Relaxed structures: amorphous SiO2/HfO2 with an oxide layer of 50% Pa and 50% Ti

Each slab has the added oxide between SiO2 below and HfO2 above. Learned potentials melted, quenched and relaxed it. DFT then relaxed only its middle, for up to 12 steps.

A slab (Hf24O114Pa4Si24Ti4), relaxed in r2SCAN:
170
Lattice="10.5 0 0 0 10.5 0 0 0 29" pbc="T T F"
O 0.84 8.941 5.049
O 9.098 7.178 5.292
O 3.725 9.862 5.313
O 5.346 7.885 5.369
O 6.382 10.398 5.503
O 1.665 0.791 5.616
O 8.989 4.465 5.554
O 8.192 1.866 5.709
O 4.191 5.452 5.745
O 2.261 3.598 5.781
O 6.791 5.821 5.769
Si 9.937 8.491 5.828
Si 2.143 9.735 5.754
Si 5.168 9.394 5.936
O 8.937 9.77 5.918
Si 8.383 5.905 6.038
Si 7.77 0.373 6.217
Si 5.375 6.476 6.167
Si 1.586 2.216 6.378
Si 9.028 3.075 6.406
O 0.037 2.566 6.584
Si 2.922 4.879 6.572
O 1.899 6.135 6.811
O 2.336 8.826 7.115
O 10.449 7.977 7.283
Si 1.474 7.513 7.591
O 5.347 9.317 7.565
O 8.534 5.994 7.664
O 7.542 0.557 7.813
O 2.355 1.893 7.765
O 5.153 6.781 7.764
O 8.458 3.424 7.904
O 3.437 4.273 8.003
Si 5.214 8.133 8.68
Si 2.932 2.97 8.818
Si 8.52 4.809 8.774
Si 8.6 0.809 9.085
O 9.885 1.848 9.094
O 1.743 7.12 9.123
O 10.025 4.643 9.345
O 9.398 9.928 9.328
O 1.632 3.355 9.649
O 6.538 8.028 9.595
O 3.892 8.432 9.641
Si 0.06 3.159 9.764
O 3.974 2.481 9.949
O 7.552 4.789 10.069
Si 2.399 8.08 10.248
O 7.668 1.152 10.355
O 1.138 9.137 10.478
O 9.005 7.914 10.738
Si 9.996 9.238 10.669
Si 7.387 7.909 10.975
O 10.341 3.035 11.334
Si 4.074 2.425 11.572
Si 7.595 5.085 11.698
O 2.634 7.392 11.696
O 6.993 6.576 11.798
O 5.347 1.478 11.898
O 6.94 9.158 11.902
O 9.677 10.143 12.026
O 1.1 5.385 12.214
Pa 7.239 0.658 12.344
O 4.23 3.907 12.299
O 2.822 1.839 12.44
Si 10.48 4.235 12.385
O 9.066 5.031 12.361
O 6.707 4.068 12.582
Si 1.522 6.842 12.76
O 0.3 7.913 12.854
O 8.481 2.181 13.01
Si 5.354 4.006 13.489
O 2.069 9.965 13.543
Ti 0.349 9.623 13.569
O 0.384 3.402 13.71
O 2.085 6.772 14.292
O 5.063 2.646 14.414
Ti 9.381 2.491 14.497
O 6.73 0.109 14.582
O 10.237 0.818 14.648
Pa 2.791 1.76 14.562
O 5.374 5.19 14.561
O 4 0.2 14.995
O 5.027 8.215 15.181
Pa 2.898 8.666 15.397
O 0.681 9.002 15.35
O 7.401 7.321 15.471
O 7.775 2.445 15.555
O 2.157 3.587 15.618
O 9.57 4.166 15.553
Ti 6.641 9.125 15.71
Hf 5.921 1.55 16.082
Pa 0.968 5.182 16.125
Hf 5.68 6.3 16.168
O 3.582 6.565 16.35
O 8.562 9.379 16.34
O 1.88 0.659 16.484
O 10.252 6.753 16.623
Hf 10.262 10.46 16.598
O 4.026 2.03 16.842
O 5.946 10.27 17.096
Hf 8.495 3.563 17.196
O 7.378 5.358 17.301
Hf 8.467 7.498 17.269
O 9.786 1.757 17.413
O 6.288 7.872 17.486
O 2.458 8.464 17.456
Si 2.813 1.38 17.712
O 6.716 2.422 17.764
O 10.389 4.423 17.856
Ti 3.453 6.775 18.191
O 1.902 5.838 18.33
O 5.033 5.778 18.256
O 0.136 9.452 18.305
O 1.816 2.371 18.455
O 3.303 0.224 18.732
O 7.977 8.938 18.871
O 8.801 6.409 19.126
Hf 5.87 9.142 19.078
O 8.686 3.38 19.263
Hf 0.048 2.263 19.369
Hf 6.811 5.698 19.432
O 3.9 8.186 19.405
Hf 2.099 9.29 19.44
Hf 0.191 5.734 19.475
Hf 7.138 2.146 19.726
O 8.871 0.906 19.871
Hf 9.445 9.555 19.987
O 6.127 0.397 20.084
O 0.718 7.704 20.145
O 0.824 0.347 20.2
O 6.229 3.948 20.175
O 6.244 7.444 20.182
O 0.618 3.997 20.268
O 2.278 2.245 21.825
O 7.527 2.256 21.817
O 7.53 5.742 21.817
O 2.28 5.751 21.824
O 2.276 9.247 21.825
O 7.524 9.244 21.816
O 5 2.249 22.012
O 10.252 2.249 22.011
O 5.003 5.748 22.01
O 10.255 5.75 22.016
O 4.999 9.249 22.012
O 10.25 9.249 22.011
Hf 0.87 0.499 22.307
Hf 6.116 0.499 22.3
Hf 0.872 3.999 22.308
Hf 6.123 3.999 22.302
Hf 0.872 7.5 22.309
Hf 6.119 7.499 22.299
Hf 3.538 2.247 23.407
Hf 8.785 2.248 23.401
Hf 3.54 5.747 23.405
Hf 8.784 5.746 23.403
Hf 3.534 9.247 23.408
Hf 8.783 9.247 23.4
O 2.244 0.497 23.779
O 4.686 0.498 23.832
O 7.493 0.5 23.765
O 9.933 0.498 23.829
O 2.249 4 23.777
O 4.69 3.998 23.83
O 7.496 4 23.778
O 9.937 3.997 23.831
O 2.246 7.5 23.781
O 4.689 7.497 23.828
O 7.494 7.496 23.769
O 9.935 7.5 23.832

A slab (Hf24O114Pa4Si24Ti4), relaxed in r2SCAN:
170
Lattice="10.5 0 0 0 10.5 0 0 0 30" pbc="T T F"
O 9.739 0.756 5.449
O 1.187 9.284 5.579
O 9.006 8.667 5.777
O 8.738 3.546 5.876
O 8.251 6.157 5.861
Si 10.173 9.781 6.035
O 2.245 6.961 6.236
O 3.973 8.956 6.178
O 6.047 0.08 6.294
Si 9.345 2.083 6.36
O 5.645 2.652 6.386
O 3.972 4.904 6.385
O 6.487 8.022 6.447
Si 2.411 8.58 6.451
Si 8.047 7.609 6.574
Si 8.325 4.835 6.798
O 3.032 2.526 6.904
Si 5.438 9.182 6.854
O 0.265 2.458 7.026
Si 4.377 3.445 7.017
Si 6.451 1.424 7.098
O 8.058 1.578 7.22
Si 2.793 5.747 7.164
O 1.712 4.614 7.636
O 6.914 4.845 7.645
Si 1.647 2.975 7.658
O 10.213 9.863 7.656
O 9.506 5.06 7.91
O 2.159 9.079 7.987
O 8.411 7.379 8.183
O 3.34 6.514 8.477
O 5.422 9.258 8.497
O 5.941 1.275 8.631
O 4.755 3.789 8.578
O 0.404 7.352 8.58
Si 0.667 8.96 8.6
Si 9.608 6.411 8.809
Si 6.05 4.673 9.026
O 1.731 2.239 9.088
Si 5.62 10.472 9.546
O 5.525 6.047 9.719
O 9.735 2.463 9.983
Si 3.977 6.463 9.958
O 6.996 3.975 10.092
O 0.617 9.494 10.135
O 9.561 5.917 10.33
O 4.26 0.031 10.447
Si 0.807 2.463 10.386
O 3.693 7.922 10.541
O 6.785 10.112 10.625
Ti 8.399 3.26 10.938
O 1.078 3.883 11.113
O 3.3 5.449 11.057
O 1.189 1.264 11.377
Si 3.893 9.255 11.403
Si 1.043 10.185 11.542
O 7.595 1.936 11.793
O 2.457 9.583 12.101
Pa 0.168 5.473 12.155
Si 6.703 9.557 12.16
O 10.434 7.532 12.337
O 5.196 8.942 12.346
O 3.573 3.08 12.399
O 9.071 4.167 12.355
O 7.999 8.586 12.35
Si 3.476 4.696 12.504
O 10.335 10.047 12.67
Si 9.495 8.669 13.003
Si 7.25 1.702 13.345
O 4.729 5.311 13.331
O 6.842 0.135 13.368
O 2.109 5.032 13.407
Ti 3.344 2.082 13.943
O 6.09 2.691 13.864
O 1.635 1.554 14.072
O 8.608 1.848 14.238
O 4.295 0.528 14.287
O 10.4 5.64 14.516
O 9.44 8.459 14.587
O 7.398 5.463 14.666
Pa 5.665 4.455 15.059
Pa 10.344 1.214 15.216
O 3.618 3.424 15.171
Ti 1.335 4.7 15.267
Hf 8.748 6.72 15.429
O 0.48 3.221 15.762
Ti 4.539 10.347 15.922
O 7.223 7.838 16.054
O 4.753 8.566 16.33
O 6.849 3.231 16.401
O 0.689 0.201 16.626
O 3.101 0.413 16.721
O 1.883 5.501 16.773
O 5.875 0.765 16.946
O 5.369 5.984 16.911
Si 5.901 7.561 16.879
O 8.586 1.118 16.992
Si 7.124 1.838 17.087
O 9.219 6.201 17.23
O 6.197 7.65 18.508
Pa 2.001 0.461 18.584
O 0.249 1.695 18.747
O 7.038 2.059 18.721
O 3.803 1.755 18.8
O 3.802 4.377 18.844
Hf 2.007 5.427 18.767
O 0.235 4.282 18.85
O 0.052 9.652 18.887
O 3.87 9.716 18.936
O 7.236 9.989 19.01
Hf 9.02 0.518 19.056
O 7.236 4.867 19.08
Hf 9.213 5.643 19.078
Hf 5.454 0.58 19.224
Hf 5.329 5.775 19.175
O 3.403 6.858 19.256
O 0.614 6.749 19.49
O 8.735 7.267 20.181
Hf 7.11 8.432 20.337
Hf 0.266 2.989 20.403
Hf 3.714 3.045 20.406
Hf 7.218 3.275 20.419
Hf 0.053 8.406 20.426
Hf 3.84 8.386 20.434
O 1.99 1.804 20.527
O 8.912 1.939 20.484
O 5.518 1.938 20.699
O 1.99 4.395 20.8
O 5.524 7.13 20.758
O 1.952 9.281 20.769
O 5.422 4.445 20.86
O 9.025 4.42 20.887
O 5.457 9.729 20.877
O 8.937 9.707 20.886
O 0.191 3.259 22.53
O 3.716 3.26 22.533
O 7.204 3.257 22.536
O 0.206 8.509 22.529
O 3.725 8.511 22.526
O 7.215 8.508 22.531
O 0.206 0.537 22.721
O 3.711 0.538 22.72
O 7.209 0.538 22.728
O 0.208 5.785 22.728
O 3.713 5.786 22.729
O 7.209 5.787 22.734
Hf 1.958 4.678 23.013
Hf 5.461 4.673 23.022
Hf 8.955 4.672 23.019
Hf 1.96 9.928 23.006
Hf 5.462 9.924 23.01
Hf 8.957 9.923 23.012
Hf 0.203 2.01 24.113
Hf 3.708 2.009 24.114
Hf 7.205 2.01 24.121
Hf 0.212 7.262 24.114
Hf 3.716 7.264 24.114
Hf 7.214 7.264 24.121
O 1.956 0.869 24.531
O 5.453 0.864 24.537
O 8.958 0.864 24.539
O 1.95 3.309 24.48
O 5.455 3.307 24.499
O 8.949 3.307 24.497
O 1.962 6.122 24.537
O 5.461 6.118 24.546
O 8.964 6.117 24.543
O 1.966 8.562 24.477
O 5.466 8.56 24.489
O 8.962 8.559 24.491

A slab (Hf24O114Pa4Si24Ti4), relaxed in r2SCAN:
170
Lattice="10.5 0 0 0 10.5 0 0 0 29" pbc="T T F"
O 8.508 2.124 5.136
O 8 7.351 5.146
O 0.157 7.94 5.103
O 2.84 7.321 5.186
O 0.565 1.267 5.29
O 2.162 9.77 5.3
O 5.884 2.443 5.375
O 5.411 6.386 5.351
O 3.276 1.653 5.506
O 7.429 4.682 5.504
O 9.048 9.944 5.501
Si 1.643 8.293 5.683
Si 9.534 1 5.768
Si 7.337 3.072 5.809
Si 6.974 6.236 5.822
Si 9.2 8.319 5.752
Si 1.981 0.748 5.915
Si 3.934 6.487 6.045
Si 4.66 1.943 6.325
O 3.195 5.057 6.27
O 4.979 0.571 7.141
O 1.437 8.235 7.28
O 9.583 1.3 7.372
O 7.467 2.858 7.417
O 4.41 3.12 7.414
O 7.012 6.582 7.423
O 9.196 7.953 7.355
O 4.149 7.168 7.487
O 1.915 0.639 7.561
Si 3.121 4.091 7.558
O 1.792 3.168 7.69
O 7.395 0.229 7.987
Si 8.22 1.629 8.175
Si 5.835 0.018 8.394
Si 8.152 7.243 8.384
O 5.376 9.011 8.582
Si 1.863 1.843 8.652
O 3.608 4.814 8.93
Si 4.172 8.002 8.878
Si 1.276 8.156 8.896
O 8.771 6.059 9.342
O 1.292 6.575 9.343
O 2.758 8.754 9.291
O 7.793 8.415 9.394
O 3.235 2.266 9.523
O 8.594 1.841 9.723
O 10.48 8.859 9.681
O 5.488 0.765 9.804
O 0.856 1.818 9.885
Si 3.491 3.798 10.183
O 4.536 7.165 10.216
Si 8.974 8.785 10.454
Si 1.468 5.88 10.815
O 2.219 4.44 10.906
Si 9.019 5.98 10.968
Ti 4.407 1.372 11.14
O 8.293 10.096 11.103
Si 8.813 1.126 11.185
O 4.607 3.304 11.238
O 0.011 5.502 11.357
Si 1.143 1.568 11.516
O 8.964 7.533 11.491
O 2.635 0.928 11.64
O 8.046 4.887 11.645
O 2.33 6.91 11.715
Si 3.958 7.141 11.743
O 10.29 0.725 11.77
O 8.1 2.18 12.16
O 4.644 5.864 12.451
O 4.276 8.537 12.511
O 0.99 2.764 12.588
O 5.154 0.999 12.721
Si 7.961 3.687 12.768
O 6.498 3.773 13.426
Ti 4.755 4.3 13.45
O 3.485 2.96 13.835
O 9.143 3.877 13.86
Ti 4.021 1.279 14.145
Si 3.898 8.869 14.088
Ti 0.362 3.373 14.203
O 7.789 7.531 14.233
O 3.022 10.226 14.229
O 0.387 8.029 14.306
O 3.236 7.492 14.601
O 1.217 4.855 14.754
O 4.8 5.089 15.015
O 5.271 9.068 14.972
O 7.966 10.489 15.111
Hf 1.518 6.725 15.299
Pa 6.106 6.817 15.339
Pa 9.201 8.615 15.328
O 0.27 2.154 15.556
O 4.86 1.424 15.743
O 7.617 5.647 16.191
Pa 6.509 0.115 16.525
O 10.148 6.846 16.544
O 7.33 8.415 16.637
O 0.042 9.714 16.725
O 2.202 7.107 17.108
Hf 10.451 1.129 17.233
O 5.173 7.07 17.171
Hf 8.971 5.28 17.61
O 8.384 0.358 17.756
O 9.158 3.29 17.928
O 1.866 1.276 18.001
O 2.236 3.998 18.036
O 5.201 4.049 18.031
Pa 3.762 2.615 18.052
O 5.683 1.367 18.174
O 2.178 9.195 18.329
O 5.463 9.355 18.253
Hf 0.595 7.725 18.381
Hf 3.7 7.809 18.54
Hf 6.879 7.709 18.586
O 8.959 8.166 18.635
O 0.034 5.818 18.878
O 7.496 5.795 18.854
O 10.266 1.016 19.421
O 2.282 6.787 19.567
O 5.228 6.832 19.62
Hf 8.913 9.949 19.69
Hf 2.046 0.002 19.762
O 3.742 1.224 19.83
Hf 8.887 2.607 19.814
Hf 1.705 4.872 19.75
Hf 5.67 4.895 19.772
Hf 5.554 0.151 19.865
O 7.539 1.007 20.119
O 3.74 3.991 20.192
O 7.08 8.983 20.226
O 0.338 9.073 20.171
O 0.189 3.564 20.337
O 7.219 3.659 20.313
O 3.77 9.198 20.26
O 1.982 5.008 21.936
O 5.479 5.014 21.933
O 8.98 5.008 21.931
O 1.983 10.256 21.935
O 5.48 10.263 21.931
O 8.977 10.259 21.932
O 1.979 2.479 22.128
O 5.479 2.486 22.126
O 8.981 2.482 22.128
O 1.979 7.729 22.129
O 5.48 7.736 22.132
O 8.98 7.731 22.122
Hf 0.231 3.596 22.417
Hf 3.729 3.599 22.417
Hf 7.23 3.6 22.414
Hf 0.23 8.845 22.414
Hf 3.728 8.848 22.419
Hf 7.23 8.85 22.415
Hf 1.979 1.009 23.519
Hf 5.479 1.013 23.516
Hf 8.978 1.011 23.517
Hf 1.979 6.259 23.521
Hf 5.479 6.263 23.52
Hf 8.979 6.262 23.515
O 0.229 2.157 23.946
O 3.729 2.159 23.943
O 7.228 2.16 23.941
O 0.229 4.966 23.888
O 3.731 4.967 23.892
O 7.23 4.968 23.888
O 0.227 7.408 23.943
O 3.727 7.409 23.947
O 7.232 7.41 23.942
O 0.228 10.215 23.886
O 3.731 10.217 23.892
O 7.23 10.218 23.89

A slab (Hf24O114Pa4Si24Ti4), relaxed in r2SCAN:
170
Lattice="10.5 0 0 0 10.5 0 0 0 30" pbc="T T F"
O 2.934 7.616 5.387
O 2.021 5.082 5.541
O 2.283 10.496 5.755
O 10.009 3.853 5.906
O 4.697 5.555 5.945
Si 3.159 6.142 6.071
O 1.854 2.555 6.161
O 7.084 4.106 6.162
Si 1.091 3.98 6.339
Si 2.674 8.983 6.269
O 6.705 0.15 6.52
Si 2.622 1.268 6.739
O 4.266 1.364 6.727
O 9.384 10.019 6.716
Si 8.585 3.684 6.752
Si 6.032 5.204 6.835
O 4.204 9.258 6.847
Si 5.177 0.056 7.126
O 8.49 2.088 7.096
O 6.965 6.523 7.089
O 1.292 8.655 7.101
Si 8.154 0.487 7.247
O 9.471 7.399 7.319
Si 10.236 8.835 7.512
O 2.877 6.383 7.658
O 1.141 4.42 7.905
O 8.774 4.814 7.933
Si 8.352 6.4 7.951
O 2.164 1.002 8.299
O 5.543 4.683 8.309
Si 2.068 5.465 8.722
O 5.476 10.496 8.689
O 8.065 0.122 8.825
O 10.206 9.215 9.092
O 4.074 2.601 9.38
Si 4.641 4.13 9.541
O 8.148 6.756 9.508
Si 2.823 1.597 9.693
O 3.229 4.911 9.681
O 1.043 6.224 9.709
Si 9.165 10.137 9.926
Si 4.87 10.102 10.113
O 4.55 8.502 10.264
O 3.458 0.313 10.43
O 10.02 0.809 10.617
O 1.699 2.198 10.692
O 5.583 4.416 10.816
Si 8.515 6.506 11.058
O 8.4 9.354 11.108
Si 0.972 6.872 11.191
O 2.045 8.1 11.189
O 5.92 10.494 11.262
O 9.919 7.241 11.443
O 8.637 4.935 11.49
Si 3.628 8.065 11.532
Si 0.503 1.587 11.621
O 7.241 7.074 11.924
O 4.017 6.561 12.019
O 10.141 2.736 12.353
O 1.385 5.874 12.399
Pa 6.957 9.317 12.622
Pa 5.644 5.41 12.683
O 1.145 0.633 12.783
O 4.117 8.969 12.81
Ti 8.958 3.937 13.022
O 7.785 0.742 13.087
O 4.417 3.624 13.113
O 7.255 4.588 13.72
Si 1.056 5.34 13.885
O 1.663 8.691 13.862
O 9.96 5.058 14.004
O 1.864 3.94 14.054
O 5.771 7.338 14.059
Si 1.423 10.274 14.113
Si 3.435 3.731 14.366
O 7.676 9.245 14.631
Ti 7.899 1.098 14.838
Pa 3.499 8.128 14.789
O 2.844 0.051 14.892
O 8.525 2.858 14.856
O 3.904 5.303 14.871
O 1.452 6.43 15.033
O 0.186 10.403 15.174
O 6.228 1.178 15.383
O 3.646 2.623 15.517
Ti 7.703 4.425 15.821
Hf 6.766 7.852 15.809
O 4.974 9.326 15.756
O 5.926 4.305 16.043
O 7.958 6.255 15.98
Hf 4.357 0.829 16.068
Si 4.715 5.319 16.312
O 5.117 6.858 16.499
O 8.607 0.607 16.657
O 0.758 4.597 16.821
O 2.561 8.083 16.792
Hf 0.907 6.71 16.979
Ti 10.308 10.492 16.953
O 0.602 1.683 17.101
O 10.177 8.415 17.175
O 7.967 3.915 17.546
O 3.735 4.838 17.46
Si 0.766 3.214 17.61
O 7.268 8.842 17.632
O 3.437 0.226 17.84
O 5.468 1.503 17.957
Pa 7.197 0.379 18.457
O 9.958 6.29 18.637
O 2.068 3.098 18.673
O 1.987 6.641 18.739
O 10.095 3.379 18.784
Hf 8.861 8.08 18.814
Hf 3.18 8.739 18.764
O 9.324 10.252 18.902
O 1.458 9.72 18.996
Hf 3.707 1.812 19.149
O 4.568 7.027 19.092
Hf 8.53 4.797 19.206
O 7.476 6.554 19.233
Hf 3.675 5.284 19.366
O 4.699 3.558 19.686
O 5.005 9.455 19.822
O 7.158 0.998 20.347
Hf 0.803 6.599 20.412
Hf 6.01 7.514 20.391
O 10.191 8.258 20.384
Hf 0.702 3.104 20.454
O 7.462 8.907 20.478
Hf 0.323 10.256 20.521
O 2.023 1.455 20.576
O 2.131 4.866 20.643
O 2.632 8.039 20.741
O 7.454 4.168 20.812
O 4.513 1.42 20.947
O 9.974 4.931 20.881
O 9.944 1.576 20.977
O 4.693 5.49 21.482
Hf 5.668 3.429 21.595
Hf 5.72 10.402 21.62
O 7.17 6.706 22
O 5.157 8.191 22.235
O 1.63 9.999 22.234
O 1.265 3.355 22.359
O 1.484 6.614 22.374
O 9.641 9.974 22.358
Hf 2.842 1.363 22.496
Hf 8.447 1.22 22.648
O 6.527 1.915 22.562
O 3.89 3.181 22.649
Hf 8.48 5.043 22.614
O 9.527 6.833 22.612
Hf 2.784 4.975 22.674
Hf 3.073 8.399 22.683
O 9.136 3.138 22.853
O 4.069 10.323 22.921
Hf 8.143 8.342 23.019
O 7.14 10.136 23.017
O 6.571 4.555 23.393
Hf 5.698 6.419 23.472
O 3.703 6.566 23.734
Hf 0.449 10.072 23.947
Hf 0.273 3.187 24.053
Hf 0.387 6.725 24.073
O 1.661 1.404 24.159
O 9.657 1.222 24.341
O 1.742 8.451 24.313
O 1.653 4.83 24.382
O 9.677 5.013 24.394
O 6.973 7.546 24.424
O 9.715 8.483 24.497

A slab (Hf24O114Pa4Si24Ti4), relaxed in r2SCAN:
170
Lattice="10.5 0 0 0 10.5 0 0 0 30" pbc="T T F"
O 0.076 7.246 5.455
O 2.615 6.814 5.631
O 3.907 4.44 6.036
O 7.717 6.801 5.984
O 5.443 2.107 6.122
O 1.752 9.341 6.097
O 6.523 4.466 6.173
Si 1.427 7.761 6.207
O 3.986 0.092 6.281
O 5.176 6.732 6.273
Si 9.23 7.217 6.384
Si 3.738 6.014 6.464
O 6.92 10.473 6.467
Si 5.208 3.607 6.599
O 9.103 8.836 6.57
Si 6.545 5.991 6.74
Si 5.449 0.635 6.801
Si 2.524 10.424 7.029
Si 8.323 10.082 7.238
O 1.488 1.186 7.255
O 9.348 0.839 7.44
O 9.539 5.99 7.428
O 10.342 3.313 7.469
O 1.266 7.563 7.823
Si 0.108 1.765 7.949
O 3.376 6.123 8.049
O 5.057 3.62 8.215
Si 10.142 4.735 8.249
O 5.37 0.556 8.421
O 6.45 5.825 8.391
O 2.964 9.984 8.547
O 7.96 9.428 8.664
Si 2.001 6.512 8.82
O 1.083 5.178 8.86
Si 5.653 4.68 9.278
Si 4.172 0.146 9.426
O 0.553 1.847 9.476
O 9.262 4.342 9.585
O 6.792 4.161 10.25
O 2.467 7.034 10.227
O 4.561 5.352 10.286
Si 8.515 9.399 10.265
O 9.935 10.189 10.304
O 4.696 9.395 10.352
O 3.566 1.236 10.482
Si 10.484 1.115 10.787
Si 9.38 3.668 11.054
O 8.935 8.011 11.068
O 9.221 2.054 11.181
Si 3.483 6.169 11.164
O 7.477 10.159 11.258
O 0.339 3.965 11.649
O 1.201 1.031 11.848
Si 2.833 0.966 11.931
Si 6.645 4.326 11.852
O 0.512 6.54 11.888
Si 4.354 8.913 11.87
O 2.659 5.098 12.043
O 5.615 3.148 12.123
O 4.007 7.358 12.1
O 8.275 4.214 12.175
Si 9.839 7.548 12.386
O 3.142 9.908 12.358
Si 1.099 5.14 12.457
O 6.131 5.61 12.693
O 5.674 9.005 12.764
Si 6.877 10.068 12.772
O 3.364 1.962 13.087
O 0.091 8.73 13.232
O 6.203 0.931 13.306
O 9.039 6.583 13.421
Ti 5.195 2.374 13.693
O 7.934 9.557 13.889
O 0.82 4.822 14.032
O 9.408 2.62 14.274
O 4.057 4.255 14.294
Ti 5.508 5.4 14.434
O 6.522 3.623 14.587
Pa 8.988 4.802 14.562
Pa 1.187 9.561 14.91
O 1.69 1.072 15.039
O 3.228 8.979 15.026
O 7.219 5.963 15.204
O 4.724 6.815 15.327
Pa 2.528 3.042 15.355
O 4.609 2.121 15.58
Ti 7.575 9.711 15.679
Ti 9.453 1.86 15.844
O 5.861 9.137 15.827
O 7.516 1.059 15.876
Si 4.436 8.305 15.904
O 9.816 10.449 15.924
O 9.434 5.613 16.432
Hf 6.394 2.661 16.546
O 0.422 2.984 16.519
O 8.466 3.238 16.685
O 8.437 8.338 16.679
O 2.928 4.139 16.93
O 1.216 8.937 16.887
Hf 7.589 6.427 17.116
O 6.261 4.612 17.26
O 3.92 8.319 17.446
Hf 9.707 9.497 17.994
O 3.583 0.914 18.089
Hf 10.048 4.102 18.083
O 8.316 0.201 18.419
O 6.08 2.14 18.438
Hf 2.622 9.753 18.364
O 0.917 5.642 18.542
O 0.769 0.161 18.661
O 8.318 5.355 18.7
O 4.389 5.822 18.706
O 6.751 7.48 18.729
Hf 2.716 4.565 18.941
O 1.362 3.166 19.152
O 9.506 2.644 19.295
Hf 5.954 4.249 19.269
O 9.665 8.021 19.44
O 4.492 9.502 19.646
O 4.167 3.35 19.739
O 2.295 8.21 19.674
Pa 4.562 7.534 19.764
Hf 4.505 1.288 19.855
Hf 7.898 1.516 20.047
Hf 0.748 1.545 20.15
Hf 8.095 6.761 20.18
Hf 0.866 6.878 20.159
O 7.137 3.314 20.402
O 2.617 0.684 20.568
O 2.57 5.747 20.625
O 6.232 5.874 20.64
O 6.215 0.551 20.674
O 9.745 5.747 20.738
O 9.616 0.534 20.753
O 0.946 1.744 22.317
O 4.436 1.744 22.317
O 7.942 1.739 22.315
O 0.949 6.991 22.298
O 4.432 6.992 22.3
O 7.942 6.986 22.296
O 0.944 4.462 22.51
O 4.444 4.463 22.51
O 7.943 4.457 22.501
O 0.947 9.716 22.5
O 4.442 9.716 22.5
O 7.944 9.712 22.494
Hf 2.694 0.335 22.798
Hf 6.194 0.329 22.793
Hf 9.695 0.329 22.793
Hf 2.693 5.579 22.789
Hf 6.194 5.574 22.784
Hf 9.694 5.573 22.784
Hf 0.944 2.992 23.905
Hf 4.444 2.993 23.904
Hf 7.944 2.99 23.901
Hf 0.946 8.239 23.885
Hf 4.442 8.241 23.886
Hf 7.944 8.238 23.88
O 2.693 1.697 24.28
O 6.194 1.694 24.27
O 9.694 1.692 24.273
O 2.694 4.141 24.323
O 6.197 4.139 24.323
O 9.69 4.137 24.322
O 2.692 6.947 24.264
O 6.192 6.945 24.251
O 9.695 6.942 24.252
O 2.694 9.389 24.317
O 6.196 9.385 24.312
O 9.693 9.382 24.31
